Relaxed structures: amorphous SiO2/HfO2 with an oxide layer of 75% W and 25% Ga

Each slab has the added oxide between SiO2 below and HfO2 above. Learned potentials melted, quenched and relaxed it. DFT then relaxed only its middle, for up to 12 steps.

A slab (Ga2Hf24O117Si24W6), relaxed in r2SCAN:
173
Lattice="10.5 0 0 0 10.5 0 0 0 30" pbc="T T F"
O 6.755 5.609 5.205
O 3.919 6.022 5.196
O 9.316 6.219 5.213
O 10.026 8.776 5.212
O 8.464 3.611 5.38
O 1.366 6.71 5.378
O 8.96 0.891 5.594
Si 8.218 5.173 5.779
Si 10.4 7.28 5.78
O 2.693 2.35 5.892
O 5.055 3.831 5.946
Si 5.292 5.45 5.879
O 0.951 0.298 6.06
Si 9.948 10.167 6.062
Si 2.692 6.386 6.23
Si 8.991 2.382 6.299
O 4.995 1.237 6.587
Si 4.161 2.634 6.564
O 0.071 2.704 6.571
Si 1.38 1.749 6.658
O 3.12 7.67 7.124
O 5.401 6.365 7.246
O 5.299 9.043 7.198
O 2.547 5.173 7.323
O 8.339 5.241 7.398
O 10.437 7.407 7.41
O 9.418 9.768 7.56
Si 5.199 0.071 7.713
O 8.08 2.36 7.653
Si 4.609 7.704 7.781
O 3.86 3.095 8.086
O 1.715 1.569 8.221
O 6.625 0.3 8.421
Si 9.597 8.398 8.41
O 3.906 0.121 8.691
Si 3.162 4.442 8.651
O 8.208 7.57 8.679
Si 8.342 5.941 8.839
Si 7.318 1.711 8.94
O 4.459 5.111 9.214
Si 2.54 0.674 9.327
O 7.107 5.304 9.532
O 4.722 7.546 9.473
O 6.287 2.835 9.625
O 2.046 4.293 9.79
O 1.829 9.78 9.801
O 9.637 5.844 9.888
O 9.897 8.985 9.851
O 8.346 1.412 10.162
Si 4.585 6.163 10.404
Si 6.627 4.179 10.543
O 2.784 1.544 10.66
Si 0.71 9.106 10.741
O 3.193 6.149 11.242
O 0.851 7.564 11.212
Si 2.237 4.819 11.331
O 5.596 5.205 11.349
Si 10.3 6.305 11.309
O 7.815 3.651 11.53
Si 8.359 2.094 11.651
O 0.761 5.142 11.884
O 0.44 10.022 12.018
O 9.916 2.013 12.142
Si 3.058 2.044 12.181
O 2.884 3.655 12.221
O 9.161 6.605 12.441
O 7.414 1.37 12.712
O 4.486 1.647 12.736
Si 0.33 0.897 12.85
O 1.855 1.396 13.122
Ga 6.02 2.064 13.597
O 4.388 6.005 13.721
Si 8.754 6.812 13.982
O 10.107 0.36 14.227
O 7.136 6.746 14.171
O 6.093 3.706 14.482
O 9.447 8.193 14.544
O 0.872 3.154 14.964
O 9.292 5.623 14.974
W 5.51 6.137 14.97
O 5.951 0.982 15.181
W 0.025 9.475 15.421
O 1.516 8.44 15.66
O 3.616 2.439 15.8
O 4.902 7.634 15.778
O 1.377 0.419 15.978
W 1.829 2.169 15.974
Ga 5.218 3.355 16.038
O 4.865 5.096 16.33
O 4.032 10.084 16.576
O 8.858 3.402 16.662
W 8.9 5.117 16.719
W 5.561 0.44 16.846
Hf 3.185 8.08 16.763
O 9.714 9.644 16.9
O 7.308 5.933 17.061
O 6.806 9.735 17.157
O 5.947 2.336 17.401
O 2.501 6.388 17.39
O 1.408 2.698 17.617
O 10.213 5.874 17.667
O 3.097 8.664 18.672
O 5.287 0.449 18.859
O 8.12 4.423 18.96
Hf 1.429 5.962 18.967
O 8.142 7.886 19.011
O 7.842 0.948 19.137
O 2.732 1.072 19.133
O 2.745 4.133 19.113
O 5.588 4.494 19.148
O 5.596 7.85 19.05
O 0.324 1.002 19.218
O 0.596 7.96 19.198
Hf 6.892 2.792 19.287
O 0.378 4.129 19.306
Hf 6.872 6.208 19.265
Hf 6.925 9.544 19.323
Hf 1.559 9.773 19.502
W 1.627 2.625 19.604
O 3.033 6.296 20.347
Hf 4.185 4.529 20.546
Hf 9.519 7.87 20.539
Hf 4.189 7.966 20.494
Hf 4.225 0.842 20.572
Hf 9.314 0.906 20.596
Hf 9.388 4.472 20.631
O 8.315 2.721 20.848
O 8.233 6.161 20.807
O 8.326 9.615 20.816
O 5.545 2.545 20.869
O 2.989 9.68 20.934
O 2.958 2.639 20.959
O 0.274 6.111 20.979
O 5.506 6.2 21.03
O 5.586 9.666 21.007
O 0.402 2.561 21.082
O 0.28 9.676 21.069
O 4.409 0.897 22.697
O 9.659 0.902 22.694
O 4.413 4.398 22.697
O 9.662 4.403 22.696
O 4.415 7.903 22.7
O 9.666 7.895 22.698
O 1.684 0.896 22.89
O 6.934 0.898 22.894
O 1.688 4.398 22.892
O 6.938 4.399 22.891
O 1.693 7.897 22.891
O 6.94 7.896 22.893
Hf 0.57 2.648 23.178
Hf 5.82 2.648 23.181
Hf 0.572 6.148 23.181
Hf 5.824 6.147 23.181
Hf 0.573 9.645 23.177
Hf 5.821 9.646 23.182
Hf 3.155 0.896 24.279
Hf 8.405 0.898 24.279
Hf 3.155 4.395 24.281
Hf 8.407 4.398 24.28
Hf 3.159 7.896 24.282
Hf 8.409 7.896 24.281
O 4.447 2.647 24.649
O 9.697 2.65 24.647
O 9.699 9.649 24.645
O 2.006 2.645 24.707
O 7.257 2.649 24.708
O 2.009 6.147 24.711
O 4.45 6.145 24.65
O 7.26 6.147 24.71
O 9.701 6.147 24.653
O 2.008 9.645 24.706
O 4.45 9.648 24.655
O 7.259 9.646 24.707

A slab (Ga2Hf24O117Si24W6), relaxed in r2SCAN:
173
Lattice="10.5 0 0 0 10.5 0 0 0 30" pbc="T T F"
O 10.09 9.16 5.121
O 9.346 1.275 5.205
O 10.116 6.56 5.19
O 9.196 4.045 5.337
O 2.081 8.043 5.43
Si 0.441 7.893 5.702
O 7.469 5.895 5.871
Si 9.2 10.285 5.897
Si 9.087 5.543 5.982
O 4.703 9.292 6.021
O 7.614 9.796 5.993
Si 9.341 2.633 6.126
O 5.853 1.203 6.187
O 4.55 5.86 6.178
Si 3.198 8.731 6.502
Si 6.062 10.117 6.532
O 5.995 3.833 6.648
Si 6.083 5.442 6.644
O 0.166 2.857 7.028
Si 6.465 2.39 7.13
O 8.076 2.392 7.106
O 2.293 9.936 7.097
O 0.282 7.858 7.344
O 10.027 10.475 7.302
O 1.754 5.787 7.445
Si 3.392 6.002 7.379
O 9.614 5.577 7.559
O 3.493 7.612 7.655
Si 1.002 10.329 7.996
O 6.267 6.156 8.087
O 6.15 9.936 8.149
Si 0.398 6.431 8.154
O 3.85 4.76 8.348
O 1.461 1.271 8.578
O 6.029 2.026 8.648
Si 0.568 2.601 8.57
Si 6.259 0.563 9.336
O 1.04 9.374 9.292
O 9.732 2.148 9.456
O 1.161 3.806 9.485
Si 6.234 5.963 9.688
O 0.213 6.678 9.691
Si 4.338 4.746 9.902
O 7.729 0.482 10.046
O 5.934 4.349 9.964
O 4.705 6.346 10.217
O 5.017 0.34 10.339
O 7.465 6.565 10.514
Si 9.116 1.172 10.591
O 3.337 3.945 10.844
Si 1.095 9.73 10.859
Si 1.73 4.041 11.002
O 10.237 0.097 11.123
O 2.469 0.009 11.255
Si 0.477 6.832 11.274
Si 4.039 0.211 11.612
O 1.386 5.525 11.567
O 1.091 8.283 11.613
O 8.701 1.981 11.928
Si 8.097 6.115 11.945
O 8.119 4.514 12.02
O 1.214 2.962 12.101
O 9.577 6.723 12.065
O 4.199 1.574 12.525
O 4.593 9.458 12.485
Si 8.46 3.218 12.912
O 7.189 6.669 13.162
O 4.654 4.014 13.264
O 3.45 6.665 13.516
Si 0.903 3.245 13.696
O 7.126 2.843 13.814
O 9.8 3.554 13.773
W 5.323 2.306 13.887
O 1.99 4.379 14.12
Si 4.87 9.571 14.076
O 5.693 0.47 14.274
W 3.691 5.234 14.381
O 5.576 8.315 14.743
O 3.355 9.719 14.711
O 1.128 2.03 14.763
W 7.022 7.037 14.99
O 8.149 8.5 15.032
O 5.516 5.651 15.105
O 0.869 8.413 15.081
O 4.579 2.615 15.389
O 8.305 5.895 15.584
Ga 9.734 8.839 15.887
W 2.075 9.458 15.995
O 3.296 5.577 16.156
O 0.254 10.394 16.328
W 1.056 1.919 16.673
O 2.454 0.543 16.875
O 10.005 2.736 17.021
O 2.252 3.146 17.042
O 6.575 6.983 16.962
O 6.281 1.123 17.173
O 2.713 8.338 17.174
Hf 4.95 5.636 17.28
O 9.546 7.786 17.352
Ga 8.384 6.293 17.479
O 6.12 3.932 17.566
W 6.179 2.3 18.388
O 8.631 4.866 18.643
O 0.993 1.784 18.766
O 4.012 4.659 18.828
O 4.672 7.04 18.791
O 4.36 1.977 18.857
O 7.984 2.152 18.953
O 0.977 4.349 19.143
O 1.01 7.138 19.102
O 0.983 9.584 19.092
O 4.479 9.57 19.137
O 7.97 9.674 19.104
Hf 9.779 3.178 19.169
O 7.906 7.175 19.159
Hf 2.665 3.17 19.274
Hf 2.701 8.332 19.352
Hf 9.781 8.31 19.411
Hf 6.243 8.412 19.462
O 6.181 1.538 20.307
Hf 0.964 0.487 20.524
Hf 4.407 0.511 20.535
Hf 8.016 0.561 20.529
O 9.772 1.664 20.623
Hf 4.543 5.69 20.564
Hf 7.956 5.666 20.579
Hf 1.002 5.771 20.573
O 2.676 1.652 20.7
O 2.846 6.885 20.756
O 9.727 6.872 20.845
O 6.257 4.448 20.904
O 6.162 6.986 20.871
O 2.771 4.336 21.017
O 9.613 4.319 20.978
O 2.701 9.617 21.003
O 9.734 9.652 21.019
O 6.232 9.672 21.054
O 0.97 0.278 22.67
O 4.481 0.273 22.674
O 7.981 0.277 22.672
O 0.964 5.525 22.667
O 4.48 5.522 22.669
O 7.969 5.528 22.67
O 0.97 3.002 22.86
O 4.473 2.996 22.858
O 7.97 3.001 22.862
O 4.478 8.249 22.862
O 0.975 8.252 22.856
O 7.976 8.25 22.867
Hf 2.721 4.115 23.148
Hf 6.222 4.119 23.153
Hf 9.719 4.12 23.151
Hf 2.726 9.368 23.153
Hf 6.229 9.368 23.156
Hf 9.726 9.372 23.154
Hf 0.972 6.785 24.247
Hf 0.971 1.535 24.252
Hf 4.474 1.534 24.253
Hf 7.973 1.534 24.253
Hf 4.475 6.782 24.25
Hf 7.975 6.782 24.254
O 2.723 0.243 24.62
O 6.229 0.244 24.625
O 9.726 0.244 24.627
O 2.722 5.492 24.612
O 6.224 5.493 24.626
O 9.72 5.494 24.622
O 2.722 2.684 24.678
O 6.219 2.685 24.682
O 9.721 2.686 24.68
O 2.723 7.932 24.678
O 6.223 7.934 24.684
O 9.729 7.935 24.68

A slab (Ga2Hf24O117Si24W6), relaxed in r2SCAN:
173
Lattice="10.5 0 0 0 10.5 0 0 0 30" pbc="T T F"
O 8.869 8.301 5.146
O 10.175 5.834 5.267
O 0.759 0.532 5.404
O 0.396 3.266 5.449
O 6.502 7.397 5.393
O 6.655 10.052 5.396
O 6.299 2.237 5.533
O 8.28 4 5.548
O 0.887 8.255 5.708
Si 10.03 7.358 5.834
Si 7.415 8.677 5.791
Si 9.808 4.388 5.942
O 5.803 4.938 5.945
Si 6.811 3.659 6.139
Si 0.844 1.93 6.254
Si 6.358 0.833 6.377
Si 0.954 9.727 6.389
Si 6.037 6.415 6.589
O 2.39 1.992 6.817
O 4.859 0.7 7.093
O 2.43 9.941 7.057
O 4.779 7.23 7.23
O 7.738 0.859 7.276
O 9.678 7.114 7.397
O 7.6 8.695 7.433
O 10.159 9.803 7.411
Si 3.263 0.778 7.528
O 10.222 1.77 7.454
O 9.866 4.404 7.557
O 6.827 3.411 7.736
O 7.197 6.24 7.747
Si 9.21 0.554 7.923
Si 8.287 7.394 8.166
O 2.878 5.903 8.298
O 4.265 3.652 8.555
Si 3.914 7.117 8.574
Si 5.814 3.304 8.95
O 1.624 3.84 8.94
Si 0.019 4.064 8.973
O 3.176 1.035 9.11
Si 3.042 4.538 9.146
O 2.966 8.244 9.313
O 8.97 0.328 9.5
O 5.909 1.837 9.609
O 8.4 7.562 9.749
O 10.055 2.773 9.84
O 4.95 6.758 9.806
O 10.057 5.287 9.931
O 0.375 8.261 9.931
O 6.457 4.339 9.985
Si 1.86 8.569 10.48
Si 2.893 0.954 10.697
O 3.44 4.896 10.706
Si 9.559 7.92 10.84
O 2.13 10.074 10.947
Si 8.716 0.244 11.104
Si 5.887 1.459 11.189
O 1.803 2.05 11.225
Si 4.568 5.995 11.196
Si 0.225 2.476 11.304
O 7.124 0.435 11.437
O 4.34 0.991 11.472
Si 9.698 5.122 11.516
Si 6.721 4.239 11.573
O 9.11 9.26 11.624
O 9.716 1.313 11.853
O 8.248 4.537 11.904
O 9.728 6.699 11.927
O 1.733 7.851 11.944
O 6.234 2.781 12.069
O 0.184 3.93 12.083
O 5.786 5.433 12.083
O 3.999 7.01 12.315
W 2.629 7.309 13.522
O 2.07 5.775 14.011
O 4.935 4.122 14.332
O 1.142 8.339 14.623
O 3.71 7.969 14.779
O 7.928 6.2 15.919
O 7.316 1.765 16.009
W 4.663 3.969 15.993
O 4.588 2.199 16.197
O 5.057 6.089 16.242
O 2.938 4.268 16.429
W 0.978 8.079 16.386
O 4.754 9.761 16.418
O 2.045 1.117 16.517
O 0.302 3.354 16.534
O 10.477 6.536 16.567
O 2.398 6.772 16.82
Hf 4.204 7.999 16.862
Hf 1.267 5.108 17.098
W 6.745 6.108 17.121
O 10.26 9.175 17.052
Ga 4.181 0.748 17.218
O 6.183 4.19 17.206
O 2.335 9.038 17.349
W 0.797 1.879 17.459
O 7.86 9.861 17.533
W 7.559 1.199 17.592
O 9.584 1.174 17.645
O 6.285 7.798 17.648
O 5.868 0.813 18.294
O 7.722 2.72 18.816
O 1.542 2.823 18.799
O 7.503 5.628 18.815
O 3.522 0.559 18.922
O 0.914 0.376 19.04
O 1.487 5.347 19.047
O 4.315 8.441 19.043
Hf 9.614 9.712 18.995
O 4.374 3.034 19.159
O 4.507 5.513 19.193
Hf 6.435 9.325 19.333
Hf 6.103 4.009 19.434
O 0.583 8.265 19.548
Hf 2.461 9.381 19.489
O 8.335 8.257 19.618
O 7.948 0.293 19.656
Ga 2.943 4.123 19.772
Hf 4.413 1.449 20.594
Hf 1.051 6.594 20.639
Hf 7.872 6.597 20.645
Hf 4.422 6.866 20.645
Hf 0.987 1.63 20.746
O 6.193 7.817 20.74
Hf 8.203 1.855 20.799
O 9.897 2.822 20.75
O 6.241 2.589 20.896
O 2.678 7.869 20.879
O 2.715 2.691 21.041
O 5.776 10.414 20.97
O 9.862 0.184 21.116
O 6.302 5.271 21.113
O 9.708 5.829 21.052
O 2.641 0.097 21.155
O 2.753 5.388 21.181
O 0.95 1.281 22.775
O 4.453 1.276 22.775
O 7.958 1.28 22.779
O 0.953 6.531 22.787
O 4.455 6.526 22.784
O 7.961 6.529 22.783
O 0.956 4.004 22.983
O 4.453 4 22.973
O 7.958 4.003 22.978
O 4.458 9.249 22.969
O 0.957 9.251 22.975
O 7.961 9.251 22.973
Hf 2.706 5.118 23.271
Hf 6.205 5.117 23.264
Hf 9.707 5.12 23.271
Hf 2.708 10.366 23.255
Hf 6.209 10.367 23.258
Hf 9.709 10.37 23.261
Hf 0.955 2.528 24.365
Hf 4.454 2.529 24.36
Hf 7.955 2.531 24.365
Hf 0.958 7.785 24.37
Hf 4.459 7.782 24.365
Hf 7.96 7.783 24.366
O 2.703 1.235 24.726
O 6.205 1.236 24.731
O 9.705 1.238 24.736
O 2.708 6.489 24.741
O 6.21 6.487 24.736
O 9.707 6.49 24.745
O 2.707 3.677 24.798
O 6.202 3.677 24.788
O 9.705 3.679 24.797
O 2.711 8.932 24.788
O 6.209 8.929 24.787
O 9.709 8.934 24.793

A slab (Ga2Hf24O117Si24W6), relaxed in r2SCAN:
173
Lattice="10.5 0 0 0 10.5 0 0 0 30" pbc="T T F"
O 4.819 0.511 5.175
O 2.461 5.691 5.339
O 5.513 8.206 5.327
O 1.726 8.403 5.442
O 7.354 10.024 5.443
O 10.147 10.12 5.415
O 2.208 0.648 5.503
O 3.628 3.132 5.529
O 5.112 5.533 5.516
O 7.657 6.452 5.48
O 10.402 6.494 5.709
Si 5.764 9.775 5.771
Si 3.611 1.467 5.852
Si 3.704 4.766 5.942
Si 6.106 6.777 5.919
Si 1.202 9.896 5.922
Si 1.471 6.856 5.977
Si 8.765 9.824 6.26
Si 8.962 6.721 6.451
O 8.879 8.307 6.856
O 8.666 0.412 7.449
O 5.441 9.821 7.378
O 3.866 1.414 7.452
O 6.324 6.992 7.524
O 1.096 9.805 7.526
O 8.414 3.063 7.597
O 3.632 4.993 7.562
O 1.766 6.825 7.586
O 8.94 5.704 7.731
Si 7.987 1.631 8.246
Si 5.03 0.634 8.269
O 6.371 1.542 8.319
Si 3.048 6.274 8.407
O 0.951 1.654 8.514
Si 8.961 4.293 8.527
O 4.09 7.516 8.605
Si 1.162 0.112 8.895
O 0.04 3.918 8.888
Si 5.621 7.233 8.943
Si 1.052 2.867 9.578
O 2.628 3.276 9.691
O 5.765 5.848 9.741
O 4.854 0.301 9.815
O 8.555 1.345 9.767
O 7.92 4.312 9.793
O 2.478 10.441 9.755
O 2.579 5.961 9.942
O 6.018 8.435 9.908
O 0.066 10.076 9.919
O 5.35 3.394 10.345
O 8.347 9.139 10.379
Si 9.168 0.009 10.496
Si 6.454 4.592 10.462
Si 3.605 0.291 10.831
Si 3.795 3.217 10.842
O 0.517 2.425 11.04
Si 6.955 8.858 11.127
O 3.599 1.76 11.529
Si 2.853 5.883 11.543
O 6.616 10.303 11.825
O 3.542 4.45 11.859
O 6.705 5.021 12.001
O 3.533 9.698 11.977
O 9.18 0.438 12.103
O 3.779 7.094 12.087
O 9.932 7.592 12.108
O 6.974 7.661 12.205
O 9.734 4.627 12.27
O 1.482 5.901 12.412
Hf 9.741 2.687 12.516
O 7.76 2.341 12.616
Si 7.61 0.735 12.748
Si 6.992 6.248 12.991
Si 3.655 8.451 12.993
W 10.247 6.231 13.059
O 8.416 6.134 13.782
O 2.236 8.297 13.832
O 4.892 8.686 13.939
O 7.374 0.296 14.237
O 0.111 2.651 14.304
O 5.995 6.169 14.292
O 0.329 6.659 14.828
O 10.392 9.559 14.844
Ga 6.101 9.698 14.865
O 7.285 8.293 15.347
W 1.118 8.504 15.322
O 2.384 3.137 15.638
W 6.888 6.653 15.892
W 0.744 2.948 16.035
O 5.087 10.403 16.129
O 2.283 9.554 16.174
O 9.099 3.288 16.294
O 6.42 4.586 16.381
O 6.788 1.764 16.619
O 8.489 6.173 16.561
O 0.763 1.475 17.042
W 7.471 3.268 16.997
Ga 10.235 6.149 17.018
O 0.611 7.775 17.091
O 0.627 4.514 17.163
O 5.81 7.165 17.185
Hf 3.737 10.241 17.428
O 3.325 1.104 18.761
O 4.715 9.264 18.799
O 5.053 3.152 18.933
O 7.557 3.419 18.881
O 9.952 6.206 18.906
O 7.52 9.089 18.919
O 2.125 9.5 18.914
Hf 1.151 1.014 19.108
O 2.051 2.982 19.18
O 4.713 5.931 19.151
O 7.148 5.985 19.237
O 1.939 6.254 19.179
Hf 6.047 7.838 19.298
Hf 0.766 8.03 19.368
O 10.147 2.383 19.521
Hf 0.806 4.48 19.517
O 10.23 10.024 19.496
W 5.826 4.553 19.697
Hf 3.59 2.449 20.497
Hf 8.534 9.584 20.505
Hf 8.583 2.762 20.62
Hf 8.668 6.235 20.609
Hf 3.565 9.747 20.564
Hf 3.302 6.285 20.668
O 4.593 7.918 20.833
O 9.81 7.889 20.79
O 9.757 4.525 20.863
O 2.016 0.919 21.003
O 4.656 0.864 20.962
O 7.794 0.951 20.967
O 2.035 7.986 21.047
O 4.645 4.384 21.095
O 7.181 4.352 21.11
O 2.041 4.586 21.12
O 7.267 7.86 21.097
O 3.213 2.681 22.728
O 8.466 2.681 22.746
O 3.208 6.179 22.727
O 8.461 6.184 22.745
O 3.214 9.694 22.729
O 8.47 9.691 22.746
O 0.683 2.681 22.933
O 5.94 2.683 22.938
O 0.681 6.18 22.929
O 5.935 6.185 22.932
O 0.686 9.683 22.934
O 5.941 9.686 22.937
Hf 1.801 0.933 23.215
Hf 7.055 0.934 23.232
Hf 1.797 4.431 23.212
Hf 7.051 4.434 23.228
Hf 1.796 7.932 23.21
Hf 7.05 7.934 23.229
Hf 4.46 2.682 24.319
Hf 9.717 2.679 24.329
Hf 4.459 6.182 24.316
Hf 9.715 6.179 24.328
Hf 4.463 9.686 24.317
Hf 9.72 9.681 24.329
O 0.367 0.93 24.749
O 3.17 0.938 24.69
O 8.424 0.933 24.708
O 0.362 4.43 24.747
O 3.166 4.434 24.685
O 5.606 4.436 24.746
O 8.419 4.432 24.702
O 0.363 7.927 24.744
O 3.166 7.935 24.68
O 5.605 7.933 24.748
O 8.42 7.933 24.702
O 5.61 0.933 24.751

A slab (Ga2Hf24O117Si24W6), relaxed in r2SCAN:
173
Lattice="10.5 0 0 0 10.5 0 0 0 30" pbc="T T F"
O 3.032 5.545 5.144
O 3.666 2.724 5.22
O 1.016 7.548 5.178
O 8.821 7.913 5.445
O 10.329 9.98 5.369
O 4.324 0.111 5.605
O 6.169 8.656 5.569
O 1.853 0.997 5.752
O 6.963 6.157 5.809
Si 2.386 6.914 5.825
O 3.54 8.05 5.806
Si 10.304 8.427 5.847
O 9.912 2.078 5.865
Si 3.625 4.202 5.91
Si 3.38 1.358 6.072
Si 7.364 7.682 6.112
Si 4.714 9.126 6.15
Si 0.332 0.782 6.187
O 7.902 3.769 6.297
O 5.187 4.408 6.277
O 10.488 4.592 6.589
Si 9.413 3.357 6.732
Si 6.7 4.818 6.654
O 2.556 3.998 7.133
O 1.871 6.428 7.309
Si 1.29 4.928 7.545
O 10.494 8.426 7.477
O 3.558 1.579 7.679
O 7.48 7.823 7.712
O 0.295 0.471 7.791
O 4.841 9.188 7.751
O 9.469 2.91 8.293
O 6.757 5.049 8.266
Si 10.331 9.633 8.566
O 4.723 3.605 8.893
O 8.767 9.674 8.95
Si 4.299 2.036 9.024
O 5.58 0.997 9.053
O 0.965 4.532 9.05
Si 7.817 8.377 9.137
Si 5.296 9.883 9.145
Si 10.288 3.528 9.526
Si 5.729 4.74 9.528
O 6.51 9.025 9.778
O 5.156 6.216 10.014
O 8.337 7.064 9.957
O 0.46 9.394 10.081
O 3.289 1.776 10.265
O 4.232 9.727 10.323
O 0.336 2.281 10.356
O 9.479 4.494 10.535
O 6.18 4.066 10.985
Si 5.169 6.731 11.601
Si 8.255 7.111 11.583
Si 10.252 9.48 11.566
O 8.882 8.608 11.763
Si 3.198 1.667 11.892
Si 0.193 1.943 11.932
Si 4.668 9.643 11.909
O 9.939 0.516 11.991
O 6.731 6.942 12.041
Si 9.964 4.672 12.069
O 4.383 8.04 12.124
O 4.142 2.874 12.357
Si 5.258 4.034 12.378
O 1.05 5.045 12.416
O 4.479 5.483 12.372
O 3.605 0.224 12.51
O 1.703 1.909 12.481
O 9.103 6.005 12.471
O 6.13 10.056 12.456
O 9.845 3.145 12.66
O 0.684 8.856 12.756
O 5.991 3.889 13.785
Ga 7.075 10.074 14.027
W 1.777 5.343 14.145
O 8.938 9.477 14.218
O 1.627 7.088 14.367
W 10.438 8.565 14.484
O 3.248 4.522 14.764
O 6.447 8.486 14.779
O 8.377 3.872 15.05
O 0.457 4.763 15.088
O 6.91 0.943 15.163
Ga 4.907 3.598 15.227
O 9.672 7.067 15.242
O 4.144 1.912 15.302
O 4.168 6.942 15.59
O 0.747 9.572 15.61
O 4.085 9.831 15.8
W 8.814 5.424 15.855
W 5.093 8.329 15.952
O 7.294 6.114 16.232
O 9.498 1.35 16.274
Hf 7.815 2.267 16.261
O 1.763 1.738 16.427
W 3.361 0.992 16.652
O 5.985 3.488 16.714
O 9.397 4.785 17.36
Hf 0.32 0.588 17.472
O 2.295 10.103 17.638
O 5.601 8.266 17.657
O 9.609 9.336 17.823
O 4.152 1.707 18.045
O 7.84 2.468 18.362
O 0.238 2.167 18.769
Hf 6.022 3.685 18.782
O 4.523 4.911 18.93
O 0.554 4.948 19.205
O 7.598 4.888 19.188
O 7.867 7.804 19.232
O 7.649 10.269 19.205
Hf 9.465 3.782 19.297
O 0.578 7.9 19.293
O 4.25 9.89 19.398
Hf 6.085 8.978 19.524
Hf 2.308 9.118 19.454
O 0.566 10.318 19.504
W 9.406 8.866 19.583
O 2.816 7.31 20.127
O 5.848 2.179 20.236
Hf 7.638 1.141 20.636
O 2.566 2.161 20.556
Hf 4.191 5.869 20.621
Hf 0.812 6.21 20.598
O 5.78 7.352 20.601
Hf 4.163 1.021 20.671
Hf 0.765 1.406 20.703
Hf 7.638 6.222 20.696
O 9.326 2.266 20.831
O 9.47 7.421 20.917
O 9.362 4.919 21.113
O 9.227 10.054 21.089
O 5.986 4.885 21.196
O 2.431 5.021 21.223
O 2.424 10.183 21.166
O 6.006 10.268 21.189
O 0.672 0.856 22.793
O 4.179 0.858 22.788
O 7.682 0.852 22.797
O 0.668 6.103 22.793
O 4.177 6.103 22.789
O 7.674 6.102 22.793
O 0.672 3.579 22.982
O 4.175 3.581 22.982
O 7.673 3.574 22.982
O 0.676 8.831 22.984
O 4.18 8.833 22.973
O 7.682 8.828 22.984
Hf 2.423 4.699 23.275
Hf 5.926 4.699 23.276
Hf 9.421 4.698 23.275
Hf 2.429 9.95 23.271
Hf 5.933 9.95 23.271
Hf 9.429 9.951 23.282
Hf 0.674 2.114 24.374
Hf 4.176 2.116 24.371
Hf 7.675 2.114 24.377
Hf 0.673 7.365 24.373
Hf 4.176 7.368 24.366
Hf 7.675 7.363 24.375
O 2.431 0.826 24.738
O 5.927 0.827 24.74
O 2.424 6.078 24.739
O 5.926 6.077 24.745
O 9.423 6.074 24.745
O 9.43 0.825 24.754
O 2.424 3.267 24.802
O 5.924 3.268 24.806
O 9.423 3.266 24.802
O 2.43 8.517 24.796
O 5.924 8.518 24.797
O 9.426 8.516 24.809
